Relaxed structures: Im-3m Li(110) on Fm-3m NdSb(100)

19 cells of Li(110) on 8 of NdSb(100), with [1-1-5] along [011]; the film is strained by +1.3% and −0.7% in the plane and +0.1% along its normal. The learned potential PET-MAD placed the film on the substrate, for up to three pairs of terminations. DFT then relaxed up to 6 Å on each side of the interface, with the rest of the substrate held and the rest of the film rigid, and the same atoms of each slab alone.

The interface (Li95Nd32Sb32), relaxed in r2SCAN+rVV10:
159
Lattice="9.0317 0 0 0 18.0633 0 0 0 35.84" pbc="T T F"
Sb 4.513 0.017 6.87
Sb 9.028 0.017 6.87
Sb 4.513 4.532 6.87
Sb 9.028 4.532 6.87
Sb 4.513 9.048 6.87
Sb 9.028 9.048 6.87
Sb 4.513 13.564 6.87
Sb 9.028 13.564 6.87
Nd 2.258 2.276 7.026
Nd 6.773 2.276 7.026
Nd 2.258 6.792 7.026
Nd 6.773 6.792 7.026
Nd 2.258 11.307 7.026
Nd 6.773 11.307 7.026
Nd 2.258 15.823 7.026
Nd 6.773 15.823 7.026
Nd 0 0.011 10.185
Nd 4.516 0.011 10.185
Sb 2.254 2.27 10.202
Sb 6.77 2.27 10.202
Nd 0 4.527 10.185
Nd 4.516 4.527 10.185
Sb 2.254 6.786 10.202
Sb 6.77 6.786 10.202
Nd 0 9.043 10.185
Nd 4.516 9.043 10.185
Sb 2.254 11.302 10.202
Sb 6.77 11.302 10.202
Nd 0 13.559 10.185
Nd 4.516 13.559 10.185
Sb 2.254 15.817 10.202
Sb 6.77 15.817 10.202
Sb 4.517 0.012 13.332
Sb 9.027 0.011 13.346
Sb 0.002 4.522 13.324
Sb 4.517 4.524 13.326
Sb 4.519 9.033 13.329
Sb 4.518 13.554 13.347
Nd 2.258 2.264 13.369
Nd 6.773 2.266 13.37
Nd 2.258 6.781 13.373
Nd 6.779 6.783 13.371
Sb 0.008 9.036 13.365
Nd 2.256 11.301 13.394
Nd 6.785 11.299 13.398
Sb 0.003 13.554 13.431
Nd 2.253 15.811 13.39
Nd 6.78 15.807 13.39
Nd 0.002 4.522 16.334
Nd 4.515 4.513 16.343
Nd 4.531 8.973 16.342
Nd 9.018 0.013 16.38
Nd 4.512 0.059 16.353
Nd 0.018 9.035 16.415
Nd 4.52 13.563 16.377
Nd 0.023 13.55 16.554
Sb 2.289 15.865 16.737
Sb 6.777 2.304 16.847
Sb 6.744 11.256 16.773
Sb 6.751 15.841 16.85
Sb 2.244 2.293 16.905
Sb 2.262 6.737 16.866
Sb 6.791 6.739 16.902
Sb 2.326 11.258 16.861
Li 0.08 2.42 18.934
Li 2.135 0.273 18.968
Li 4.326 2.364 19.015
Li 6.719 4.396 18.982
Li 2.282 4.614 18.971
Li 8.964 6.597 18.992
Li 4.659 6.651 18.954
Li 6.845 8.681 19
Li 4.454 10.829 18.993
Li 4.821 16.252 18.999
Li 6.726 0.638 19.097
Li 2.333 8.447 19.107
Li 6.369 13.973 19.08
Li 0.866 10.912 19.227
Li 2.843 13.023 19.173
Li 8.297 16.25 19.227
Li 7.183 11.429 19.416
Li 2.116 15.603 19.381
Li 0.1 13.601 20.103
Li 4.571 4.765 21.423
Li 0.21 8.707 21.4
Li 3.585 0.025 21.48
Li 8.972 0.813 21.474
Li 8.347 3.929 21.505
Li 5.18 12.454 21.54
Li 2.305 2.799 21.604
Li 1.456 5.926 21.633
Li 6.995 6.617 21.605
Li 3.853 7.753 21.639
Li 2.752 10.512 21.647
Li 4.183 15.132 21.607
Li 5.849 2.122 21.681
Li 6.044 9.6 21.66
Li 6.528 17.139 21.669
Li 0.938 16.204 21.797
Li 8.489 11.478 21.88
Li 1.966 13.313 21.909
Li 7.391 14.411 21.869
Li 1.637 0.584 24.101
Li 7.341 1.534 24.101
Li 4.013 2.485 24.101
Li 0.686 3.436 24.101
Li 6.39 4.386 24.101
Li 3.063 5.337 24.101
Li 8.767 6.288 24.101
Li 5.439 7.239 24.101
Li 2.112 8.189 24.101
Li 7.816 9.14 24.101
Li 4.489 10.091 24.101
Li 1.161 11.041 24.101
Li 6.866 11.992 24.101
Li 3.538 12.943 24.101
Li 0.211 13.893 24.101
Li 5.915 14.844 24.101
Li 2.587 15.795 24.101
Li 8.292 16.746 24.101
Li 4.964 17.696 24.101
Li 3.296 0.098 26.518
Li 9 1.048 26.518
Li 5.673 1.999 26.518
Li 2.345 2.95 26.518
Li 8.049 3.9 26.518
Li 4.722 4.851 26.518
Li 1.394 5.802 26.518
Li 7.098 6.753 26.518
Li 3.771 7.703 26.518
Li 0.444 8.654 26.518
Li 6.148 9.605 26.518
Li 2.82 10.555 26.518
Li 8.525 11.506 26.518
Li 5.197 12.457 26.518
Li 1.87 13.407 26.518
Li 7.574 14.358 26.518
Li 4.246 15.309 26.518
Li 0.919 16.259 26.518
Li 6.623 17.21 26.518
Li 1.627 0.582 28.883
Li 7.332 1.533 28.883
Li 4.004 2.483 28.883
Li 0.677 3.434 28.883
Li 6.381 4.385 28.883
Li 3.053 5.335 28.883
Li 8.758 6.286 28.883
Li 5.43 7.237 28.883
Li 2.103 8.188 28.883
Li 7.807 9.138 28.883
Li 4.479 10.089 28.883
Li 1.152 11.04 28.883
Li 6.856 11.99 28.883
Li 3.529 12.941 28.883
Li 0.201 13.892 28.883
Li 5.906 14.842 28.883
Li 2.578 15.793 28.883
Li 8.282 16.744 28.883
Li 4.955 17.695 28.883

The strained slab of Im-3m Li(110) alone (Li95), relaxed in r2SCAN+rVV10:
95
Lattice="9.0317 0 0 0 18.0633 0 0 0 23.04" pbc="T T F"
Li 1.673 0.649 6.741
Li 7.377 1.6 6.741
Li 4.05 2.551 6.741
Li 0.722 3.502 6.741
Li 6.427 4.452 6.741
Li 3.099 5.403 6.741
Li 8.803 6.354 6.741
Li 5.476 7.304 6.741
Li 2.148 8.255 6.741
Li 7.853 9.206 6.741
Li 4.525 10.156 6.741
Li 1.198 11.107 6.741
Li 6.902 12.058 6.741
Li 3.574 13.009 6.741
Li 0.247 13.959 6.741
Li 5.951 14.91 6.741
Li 2.624 15.861 6.741
Li 8.328 16.811 6.741
Li 5 17.762 6.741
Li 3.342 0.168 9.104
Li 0.015 1.119 9.104
Li 5.719 2.07 9.104
Li 2.392 3.02 9.104
Li 8.096 3.971 9.104
Li 4.769 4.922 9.104
Li 1.441 5.872 9.104
Li 7.145 6.823 9.104
Li 3.818 7.774 9.104
Li 0.49 8.725 9.104
Li 6.194 9.675 9.104
Li 2.867 10.626 9.104
Li 8.571 11.577 9.104
Li 5.244 12.527 9.104
Li 1.916 13.478 9.104
Li 7.621 14.429 9.104
Li 4.293 15.379 9.104
Li 0.966 16.33 9.104
Li 6.67 17.281 9.104
Li 1.683 0.65 11.517
Li 7.387 1.601 11.517
Li 4.059 2.551 11.517
Li 0.732 3.502 11.517
Li 6.436 4.453 11.517
Li 3.109 5.404 11.517
Li 8.813 6.354 11.517
Li 5.485 7.305 11.517
Li 2.158 8.256 11.517
Li 7.862 9.206 11.517
Li 4.535 10.157 11.517
Li 1.207 11.108 11.517
Li 6.912 12.059 11.517
Li 3.584 13.009 11.517
Li 0.257 13.96 11.517
Li 5.961 14.911 11.517
Li 2.633 15.861 11.517
Li 8.338 16.812 11.517
Li 5.01 17.763 11.517
Li 3.342 0.164 13.935
Li 0.014 1.115 13.935
Li 5.718 2.065 13.935
Li 2.391 3.016 13.935
Li 8.095 3.967 13.935
Li 4.768 4.918 13.935
Li 1.44 5.868 13.935
Li 7.144 6.819 13.935
Li 3.817 7.77 13.935
Li 0.49 8.72 13.935
Li 6.194 9.671 13.935
Li 2.866 10.622 13.935
Li 8.57 11.572 13.935
Li 5.243 12.523 13.935
Li 1.916 13.474 13.935
Li 7.62 14.425 13.935
Li 4.292 15.375 13.935
Li 0.965 16.326 13.935
Li 6.669 17.277 13.935
Li 1.673 0.648 16.299
Li 7.378 1.599 16.299
Li 4.05 2.55 16.299
Li 0.723 3.501 16.299
Li 6.427 4.451 16.299
Li 3.099 5.402 16.299
Li 8.803 6.353 16.299
Li 5.476 7.303 16.299
Li 2.149 8.254 16.299
Li 7.853 9.205 16.299
Li 4.525 10.155 16.299
Li 1.198 11.106 16.299
Li 6.902 12.057 16.299
Li 3.575 13.008 16.299
Li 0.247 13.958 16.299
Li 5.951 14.909 16.299
Li 2.624 15.86 16.299
Li 8.328 16.81 16.299
Li 5.001 17.761 16.299
